Relaxed crystal structures

Pd6BeSb2 (P-62m), relaxed in r2SCAN:
{"group": "P-62m", "cell": {"a": 6.852, "c": 3.478}, "sites": [["Pd", "3f", 0.3774, 0, 0], ["Pd", "3g", 0.7586, 0, 0.5], ["Be", "1a", 0, 0, 0], ["Sb", "2d", "1/3", "2/3", 0.5]]}

Li6Sb2As (P-62m), relaxed in r2SCAN:
{"group": "P-62m", "cell": {"a": 7.709, "c": 3.198}, "sites": [["Li", "3f", 0.2721, 0, 0], ["Li", "3g", 0.6364, 0, 0.5], ["Sb", "2c", "1/3", "2/3", 0], ["As", "1b", 0, 0, 0.5]]}

Hf6CoSb2 (P-62m), relaxed in r2SCAN:
{"group": "P-62m", "cell": {"a": 7.704, "c": 3.572}, "sites": [["Hf", "3f", 0.3977, 0, 0], ["Hf", "3g", 0.7613, 0, 0.5], ["Co", "1a", 0, 0, 0], ["Sb", "2d", "1/3", "2/3", 0.5]]}

Zr6NiSb2 (P-62m), relaxed in r2SCAN:
{"group": "P-62m", "cell": {"a": 7.768, "c": 3.679}, "sites": [["Zr", "3f", 0.4032, 0, 0], ["Zr", "3g", 0.7603, 0, 0.5], ["Ni", "1a", 0, 0, 0], ["Sb", "2d", "1/3", "2/3", 0.5]]}

Zr6PtSb2 (P-62m), relaxed in r2SCAN:
{"group": "P-62m", "cell": {"a": 7.847, "c": 3.715}, "sites": [["Zr", "3f", 0.4059, 0, 0], ["Zr", "3g", 0.7498, 0, 0.5], ["Pt", "1a", 0, 0, 0], ["Sb", "2d", "1/3", "2/3", 0.5]]}

Sc6OsSb2 (P-62m), relaxed in r2SCAN:
{"group": "P-62m", "cell": {"a": 7.621, "c": 4.009}, "sites": [["Sc", "3f", 0.3897, 0, 0], ["Sc", "3g", 0.7647, 0, 0.5], ["Os", "1a", 0, 0, 0], ["Sb", "2d", "1/3", "2/3", 0.5]]}

Hf6IrSb2 (P-62m), relaxed in r2SCAN:
{"group": "P-62m", "cell": {"a": 7.78, "c": 3.617}, "sites": [["Hf", "3f", 0.4007, 0, 0], ["Hf", "3g", 0.7505, 0, 0.5], ["Ir", "1a", 0, 0, 0], ["Sb", "2d", "1/3", "2/3", 0.5]]}

Hg2Tl6Sb (P-62m), relaxed in r2SCAN:
{"group": "P-62m", "cell": {"a": 8.507, "c": 4.404}, "sites": [["Hg", "2c", "1/3", "2/3", 0], ["Tl", "3f", 0.266, 0, 0], ["Tl", "3g", 0.6005, 0, 0.5], ["Sb", "1b", 0, 0, 0.5]]}

Sc6OsTe2 (P-62m), relaxed in r2SCAN:
{"group": "P-62m", "cell": {"a": 7.713, "c": 3.881}, "sites": [["Sc", "3f", 0.3832, 0, 0], ["Sc", "3g", 0.7619, 0, 0.5], ["Os", "1a", 0, 0, 0], ["Te", "2d", "1/3", "2/3", 0.5]]}
